Relaxed surfaces of Be5Te4Sb2 (I41/amd)

Miller indices refer to the conventional cell with roughly a = 4.0 Å, c = 62.9 Å. A slab's termination, or an adsorbate's site, needn't be the most stable one. Unless it was free, the lattice is the bulk crystal's, which may come from another functional.

A (101) slab (30 Be, 12 Sb and 24 Te atoms), relaxed in r2SCAN:
66
Lattice="4.0758 0 0 -2.0379 31.3695 0 0 0 26.1913" pbc="T T F"
Te 0 11.566 7.193
Sb 0 22.688 7.529
Te 0 17.097 7.568
Be 2.038 10.399 7.655
Be 2.038 15.976 8.124
Te 2.038 27.004 8.087
Be 2.038 21.522 8.364
Te 0 1.184 8.504
Sb 0 6.684 8.669
Be 0 28.031 8.812
Sb 2.038 8.522 9.149
Be 2.038 2.224 9.2
Be 0 12.703 9.368
Te 2.038 14.08 9.561
Be 0 18.267 9.729
Te 2.038 19.664 9.884
Sb 0 24.13 9.893
Be 2.038 25.556 10.067
Te 0 29.72 10.49
Be 2.038 31.113 10.498
Te 2.038 3.966 10.828
Be 0 5.371 10.761
Be 2.038 9.773 11.257
Te 0 11.161 11.322
Be 2.038 15.365 11.666
Te 0 16.765 11.707
Be 2.038 20.921 11.992
Sb 0 22.254 11.989
Te 2.038 26.748 12.241
Be 0 28.157 12.394
Te 0 1.009 12.628
Be 2.038 2.397 12.765
Sb 0 6.477 12.958
Sb 2.038 8.347 13.233
Be 0 12.427 13.426
Te 2.038 13.815 13.564
Be 0 18.037 13.797
Te 2.038 19.446 13.95
Sb 0 23.94 14.202
Be 2.038 25.273 14.2
Te 0 29.429 14.484
Be 2.038 30.828 14.525
Te 2.038 3.664 14.869
Be 0 5.052 14.934
Be 2.038 9.453 15.43
Te 0 10.858 15.363
Be 2.038 15.081 15.693
Te 0 16.474 15.702
Be 2.038 20.638 16.124
Sb 0 22.063 16.298
Te 2.038 26.529 16.307
Be 0 27.927 16.462
Te 0 0.744 16.63
Be 2.038 2.122 16.824
Sb 0 6.302 17.042
Be 0 12.6 16.992
Be 0 18.163 17.379
Sb 2.038 8.14 17.522
Te 2.038 13.64 17.688
Be 2.038 24.672 17.828
Te 2.038 19.189 18.104
Be 2.038 30.218 18.067
Be 0 4.425 18.536
Te 0 29.097 18.623
Sb 0 23.506 18.662
Te 2.038 3.259 18.998

A (1 1 22) slab (60 Be, 24 Sb and 48 Te atoms), relaxed in r2SCAN:
132
Lattice="5.7641 0 0 0 44.5526 0 0 0 24.7475" pbc="T T F"
Sb 2.9 5.715 6.872
Sb 4.305 27.991 6.872
Sb 4.64 7.899 6.993
Sb 2.565 30.175 6.993
Te 2.808 1.511 7.172
Te 4.397 23.787 7.172
Te 4.432 11.834 7.264
Te 4.418 15.813 7.305
Te 4.411 19.788 7.304
Te 2.773 34.111 7.264
Te 2.787 38.09 7.305
Te 2.794 42.064 7.304
Be 3.872 3.603 7.619
Be 3.333 25.879 7.619
Be 3.338 9.772 7.804
Be 3.867 32.048 7.804
Be 3.293 13.807 7.912
Be 3.277 17.791 7.935
Be 3.278 21.792 7.872
Be 3.913 36.083 7.912
Be 3.928 40.067 7.935
Be 3.927 44.068 7.872
Sb 0.034 3.55 9.069
Sb 1.408 25.827 9.069
Be 1.432 1.55 9.207
Be 5.675 7.857 9.229
Be 0.009 23.826 9.207
Be 1.53 30.133 9.229
Sb 1.486 5.927 9.269
Te 1.466 9.786 9.333
Be 0.015 11.792 9.302
Sb 5.719 28.204 9.269
Te 5.739 32.063 9.333
Be 1.426 34.068 9.302
Te 1.445 13.796 9.412
Be 5.762 15.785 9.361
Te 1.433 17.791 9.443
Be 5.757 19.779 9.357
Te 1.422 21.803 9.374
Te 5.76 36.072 9.412
Be 1.443 38.062 9.361
Te 0.008 40.067 9.443
Be 1.448 42.056 9.357
Te 0.019 44.079 9.374
Sb 2.87 1.472 11.182
Sb 4.335 23.748 11.182
Be 2.867 5.808 11.314
Te 4.337 7.777 11.3
Te 4.354 11.773 11.346
Be 4.338 28.085 11.314
Te 2.868 30.053 11.3
Te 2.851 34.05 11.346
Sb 4.322 3.847 11.425
Be 2.888 9.789 11.352
Be 2.899 13.77 11.412
Te 4.343 15.776 11.4
Be 2.886 17.763 11.446
Te 4.33 19.781 11.414
Be 2.895 21.79 11.369
Sb 2.883 26.124 11.425
Be 4.317 32.065 11.352
Be 4.306 36.047 11.412
Te 2.862 38.053 11.4
Be 4.319 40.039 11.446
Te 2.875 42.057 11.414
Be 4.31 44.066 11.369
Te 1.448 5.751 13.333
Be 0.004 7.768 13.302
Te 1.461 9.755 13.347
Be 0.017 11.761 13.336
Sb 1.44 21.684 13.322
Te 5.757 28.027 13.333
Be 1.437 30.045 13.302
Te 5.744 32.031 13.347
Be 1.424 34.037 13.336
Sb 0.001 43.96 13.322
Be 0.013 3.741 13.378
Te 1.472 13.758 13.402
Be 0.006 15.742 13.396
Te 1.455 17.755 13.447
Be 5.749 19.723 13.434
Be 1.428 26.018 13.378
Te 5.733 36.034 13.402
Be 1.435 38.018 13.396
Te 5.75 40.031 13.447
Be 1.456 41.999 13.434
Sb 1.453 1.783 13.566
Sb 5.752 24.059 13.566
Te 4.315 7.74 15.304
Te 4.327 11.736 15.335
Te 2.89 30.016 15.304
Te 2.878 34.012 15.335
Te 4.304 3.728 15.374
Be 2.875 5.752 15.39
Be 2.88 9.746 15.386
Be 2.897 13.739 15.445
Te 4.348 15.745 15.414
Te 2.901 26.005 15.374
Be 4.33 28.028 15.39
Be 4.325 32.022 15.386
Be 4.308 36.015 15.445
Te 2.857 38.021 15.414
Be 2.891 1.705 15.541
Be 2.793 17.674 15.518
Sb 4.368 19.604 15.478
Be 4.314 23.981 15.541
Be 4.412 39.95 15.518
Sb 2.837 41.88 15.478
Sb 2.916 21.981 15.678
Sb 4.29 44.257 15.678
Be 0.395 7.74 16.812
Be 0.41 11.725 16.836
Be 1.046 30.016 16.812
Be 1.031 34.001 16.836
Be 0.396 3.739 16.876
Be 0.456 15.759 16.943
Be 1.045 26.015 16.876
Be 0.985 38.036 16.943
Be 0.99 21.928 17.129
Be 0.451 44.205 17.129
Te 1.529 5.743 17.443
Te 1.536 9.718 17.443
Te 5.676 28.02 17.443
Te 5.669 31.994 17.443
Te 1.55 13.697 17.483
Te 5.655 35.973 17.483
Te 1.515 1.744 17.575
Te 5.69 24.02 17.575
Sb 1.758 17.632 17.754
Sb 5.447 39.908 17.754
Sb 0.018 19.817 17.876
Sb 1.423 42.093 17.876

A (103) slab (30 Be, 12 Sb and 24 Te atoms), relaxed in r2SCAN with the first 24 atoms held:
66
Lattice="4.0758 0 0 -2.0379 31.8947 0 0 0 26.1538" pbc="T T F"
Be 0 3.925 11.013
Te 2.038 25.838 11.14
Be 0 27.207 11.408
Be 0 16.924 11.476
Te 2.038 18.293 11.743
Be 2.038 8.311 11.87
Te 0 9.695 12.14
Te 2.038 31.309 12.209
Be 2.038 0.781 12.476
Sb 0 22.805 12.624
Be 2.038 13.799 12.942
Be 2.038 24.063 12.87
Te 0 15.166 13.209
Sb 0 4.793 13.259
Sb 2.038 6.662 13.624
Te 0 28.183 13.675
Be 2.038 29.551 13.942
Be 2.038 19.286 14.013
Sb 0 20.545 14.259
Be 0 10.674 14.408
Te 2.038 1.76 14.743
Te 2.038 12.041 14.675
Be 0 3.144 15.014
Te 2.038 25.057 15.14
Te 2.038 26.573 7.037
Te 2.038 19.198 7.664
Be 0 27.482 7.873
Te 0 10.504 8.048
Te 0 0.135 8.126
Be 0 18.063 8.062
Sb 0 23.389 8.181
Be 2.038 9.28 8.375
Be 2.038 24.877 8.842
Be 2.038 1.07 8.945
Sb 0 5.464 9.053
Te 0 15.901 9.126
Be 2.038 14.724 9.482
Sb 2.038 7.262 9.658
Te 0 28.978 9.727
Be 2.038 30.345 9.926
Be 2.038 20.091 10.008
Sb 0 21.461 10.16
Be 0 11.372 10.336
Te 2.038 12.74 10.69
Te 2.038 2.565 10.802
Be 0 16.11 15.544
Be 0 26.446 15.453
Te 2.038 17.53 15.71
Be 2.038 7.497 15.95
Te 0 8.872 16.093
Te 2.038 30.571 16.176
Be 2.038 23.03 16.395
Be 2.038 0.024 16.521
Sb 0 21.853 16.801
Be 2.038 13.171 16.965
Sb 0 4.154 17.24
Te 0 14.492 17.275
Be 2.038 28.507 17.35
Be 2.038 18.916 17.664
Te 0 27.318 17.749
Sb 2.038 5.937 17.878
Be 0 10.455 17.915
Be 0 2.114 18.498
Te 2.038 11.368 18.709
Sb 0 19.851 18.732
Te 2.038 0.901 18.812
